Relaxed surfaces of TaNb2Ge2C2 (P63/mmc)

Miller indices refer to the conventional cell with roughly a = 3.2 Å, c = 23.4 Å. A slab's termination, or an adsorbate's site, needn't be the most stable one. Unless it was free, the lattice is the bulk crystal's, which may come from another functional.

A (0001) slab (4 C, 4 Ge, 4 Nb and 2 Ta atoms), relaxed in RPBE:
14
Lattice="3.1786 0 0 -1.5893 2.7528 0 0 0 35.7677" pbc="T T F"
Ge 0 0 7.193
Nb 0 1.835 9.518
C 1.589 0.918 10.726
Ta 0 0 12.036
C 0 1.835 13.338
Nb 1.589 0.918 14.571
Ge 0 0 16.643
Ge 0 0 19.125
Nb 1.589 0.918 21.197
C 0 1.835 22.429
Ta 0 0 23.731
C 1.589 0.918 25.042
Nb 0 1.835 26.25
Ge 0 0 28.575

A (0001) slab with CO added as an adsorbate (17 C, 16 Ge, 16 Nb, 1 O and 8 Ta atoms), relaxed in RPBE with the first 28 atoms held:
58
Lattice="6.3572 0 0 -3.1786 5.5055 0 0 0 35.7677" pbc="T T F"
Ge 0 0 5.943
Ge 3.179 0 5.943
Ge -1.589 2.753 5.943
Ge 1.589 2.753 5.943
Nb 0 1.835 8.268
Nb 3.179 1.835 8.268
Nb -1.589 4.588 8.268
Nb 1.589 4.588 8.268
C 1.589 0.918 9.476
C 4.768 0.918 9.476
C 0 3.67 9.476
C 3.179 3.67 9.476
Ta 0 0 10.786
Ta 3.179 0 10.786
Ta -1.589 2.753 10.786
Ta 1.589 2.753 10.786
C 0 1.835 12.088
C 3.179 1.835 12.088
C -1.589 4.588 12.088
C 1.589 4.588 12.088
Nb 1.589 0.918 13.321
Nb 4.768 0.918 13.321
Nb 0 3.67 13.321
Nb 3.179 3.67 13.321
Ge 0 0 15.393
Ge 3.179 0 15.393
Ge -1.589 2.753 15.393
Ge 1.589 2.753 15.393
Ge 3.179 0 17.886
Ge 1.593 2.753 17.885
Ge 4.764 2.753 17.885
Ge 3.179 5.504 17.885
Nb 1.588 0.92 19.969
Nb 4.77 0.92 19.969
Nb 0 3.673 19.968
Nb 3.179 3.674 19.97
C 0 1.838 21.2
C 3.179 1.839 21.198
C -1.589 4.59 21.199
C 1.589 4.59 21.199
Ta 0 0.006 22.504
Ta 3.179 0 22.495
Ta -1.585 2.755 22.501
Ta 1.585 2.755 22.501
C 1.578 0.923 23.814
C 4.779 0.923 23.814
C 0 3.66 23.822
C 3.179 3.677 23.803
Nb 3.179 1.836 24.993
Nb -1.587 4.594 25.016
Nb 1.587 4.594 25.016
Nb 0 1.839 25.056
Ge 3.179 0.074 27.339
Ge 1.721 2.788 27.328
Ge 4.636 2.788 27.328
Ge 3.179 5.342 27.361
C 0 0.166 32.272
O 0 1.306 32.301

A (0001) slab with CO added as an adsorbate (17 C, 16 Ge, 16 Nb, 1 O and 8 Ta atoms), relaxed in RPBE with the first 28 atoms held:
58
Lattice="6.3572 0 0 -3.1786 5.5055 0 0 0 35.7677" pbc="T T F"
Ge 0 0 5.943
Ge 3.179 0 5.943
Ge -1.589 2.753 5.943
Ge 1.589 2.753 5.943
Nb 0 1.835 8.268
Nb 3.179 1.835 8.268
Nb -1.589 4.588 8.268
Nb 1.589 4.588 8.268
C 1.589 0.918 9.476
C 4.768 0.918 9.476
C 0 3.67 9.476
C 3.179 3.67 9.476
Ta 0 0 10.786
Ta 3.179 0 10.786
Ta -1.589 2.753 10.786
Ta 1.589 2.753 10.786
C 0 1.835 12.088
C 3.179 1.835 12.088
C -1.589 4.588 12.088
C 1.589 4.588 12.088
Nb 1.589 0.918 13.321
Nb 4.768 0.918 13.321
Nb 0 3.67 13.321
Nb 3.179 3.67 13.321
Ge 0 0 15.393
Ge 3.179 0 15.393
Ge -1.589 2.753 15.393
Ge 1.589 2.753 15.393
Ge -1.589 2.753 17.88
Ge 1.589 2.757 17.886
Ge 0.004 5.503 17.886
Ge 3.175 5.503 17.886
Nb 1.589 0.918 19.968
Nb 4.768 0.923 19.972
Nb -0.004 3.668 19.972
Nb 3.183 3.668 19.972
C -0.001 1.836 21.207
C 3.18 1.836 21.207
C -1.589 4.586 21.207
C 1.589 4.588 21.204
Ta 0.001 0.001 22.5
Ta 3.177 0.001 22.5
Ta -1.589 2.753 22.516
Ta 1.589 2.751 22.5
C 1.589 0.918 23.819
C 4.768 0.908 23.807
C 0.008 3.675 23.807
C 3.17 3.675 23.807
Nb -0.005 1.838 25.044
Nb 3.183 1.838 25.044
Nb -1.589 4.582 25.044
Nb 1.589 4.588 25.032
Ge 0.042 0.024 27.235
Ge 3.137 0.024 27.235
Ge 1.589 2.705 27.235
Ge -1.589 2.753 27.366
C 1.589 0.918 28.747
O 1.589 0.918 29.924

A (0001) slab with CO added as an adsorbate (17 C, 16 Ge, 16 Nb, 1 O and 8 Ta atoms), relaxed in RPBE with the first 28 atoms held:
58
Lattice="6.3572 0 0 -3.1786 5.5055 0 0 0 35.7677" pbc="T T F"
Ge 0 0 5.943
Ge 3.179 0 5.943
Ge -1.589 2.753 5.943
Ge 1.589 2.753 5.943
Nb 0 1.835 8.268
Nb 3.179 1.835 8.268
Nb -1.589 4.588 8.268
Nb 1.589 4.588 8.268
C 1.589 0.918 9.476
C 4.768 0.918 9.476
C 0 3.67 9.476
C 3.179 3.67 9.476
Ta 0 0 10.786
Ta 3.179 0 10.786
Ta -1.589 2.753 10.786
Ta 1.589 2.753 10.786
C 0 1.835 12.088
C 3.179 1.835 12.088
C -1.589 4.588 12.088
C 1.589 4.588 12.088
Nb 1.589 0.918 13.321
Nb 4.768 0.918 13.321
Nb 0 3.67 13.321
Nb 3.179 3.67 13.321
Ge 0 0 15.393
Ge 3.179 0 15.393
Ge -1.589 2.753 15.393
Ge 1.589 2.753 15.393
Ge 0 0.002 17.883
Ge 3.179 0.01 17.884
Ge -1.587 2.758 17.883
Ge 1.587 2.758 17.883
Nb 1.591 0.926 19.964
Nb 4.766 0.926 19.964
Nb 0 3.684 19.964
Nb 3.179 3.676 19.974
C 0 1.844 21.199
C 3.179 1.846 21.199
C -1.588 4.597 21.199
C 1.588 4.597 21.199
Ta 0 0.001 22.501
Ta 3.179 0.013 22.491
Ta -1.594 2.765 22.5
Ta 1.594 2.765 22.5
C 1.6 0.918 23.805
C 4.757 0.918 23.805
C 0 3.695 23.797
C 3.179 3.687 23.815
Nb 0 1.847 24.986
Nb 3.179 1.853 25.027
Nb -1.579 4.595 25.046
Nb 1.579 4.595 25.046
Ge 0 0.086 27.141
Ge 3.179 0.077 27.35
Ge -1.456 2.651 27.262
Ge 1.456 2.651 27.262
C 0 1.415 28.817
O 0 1.364 29.995

A (0001) slab (16 C, 16 Ge, 16 Nb and 8 Ta atoms), relaxed in RPBE with the first 28 atoms held:
56
Lattice="6.3572 0 0 -3.1786 5.5055 0 0 0 35.7677" pbc="T T F"
Ge 0 0 5.943
Ge 3.179 0 5.943
Ge -1.589 2.753 5.943
Ge 1.589 2.753 5.943
Nb 0 1.835 8.268
Nb 3.179 1.835 8.268
Nb -1.589 4.588 8.268
Nb 1.589 4.588 8.268
C 1.589 0.918 9.476
C 4.768 0.918 9.476
C 0 3.67 9.476
C 3.179 3.67 9.476
Ta 0 0 10.786
Ta 3.179 0 10.786
Ta -1.589 2.753 10.786
Ta 1.589 2.753 10.786
C 0 1.835 12.088
C 3.179 1.835 12.088
C -1.589 4.588 12.088
C 1.589 4.588 12.088
Nb 1.589 0.918 13.321
Nb 4.768 0.918 13.321
Nb 0 3.67 13.321
Nb 3.179 3.67 13.321
Ge 0 0 15.393
Ge 3.179 0 15.393
Ge -1.589 2.753 15.393
Ge 1.589 2.753 15.393
Ge 3.177 0.001 17.884
Ge 1.595 2.753 17.885
Ge 4.761 2.757 17.884
Ge -3.176 5.501 17.885
Nb 1.586 0.92 19.969
Nb 4.767 0.918 19.966
Nb -0.001 3.671 19.966
Nb 3.175 3.672 19.969
C -0.001 1.836 21.198
C 3.176 1.837 21.196
C -1.592 4.589 21.196
C 1.587 4.589 21.197
Ta 6.351 0.004 22.503
Ta -1.586 2.751 22.494
Ta 1.583 2.756 22.503
Ta 0.002 5.504 22.494
C 1.578 0.924 23.804
C 4.78 0.918 23.82
C 0.006 3.66 23.82
C 3.167 3.677 23.801
Nb 3.175 1.834 24.988
Nb -1.59 4.591 24.988
Nb 1.582 4.592 25.041
Nb -0.005 1.838 25.055
Ge 3.041 0.079 27.331
Ge 4.697 2.794 27.277
Ge 1.796 2.749 27.367
Ge -3.072 5.329 27.367
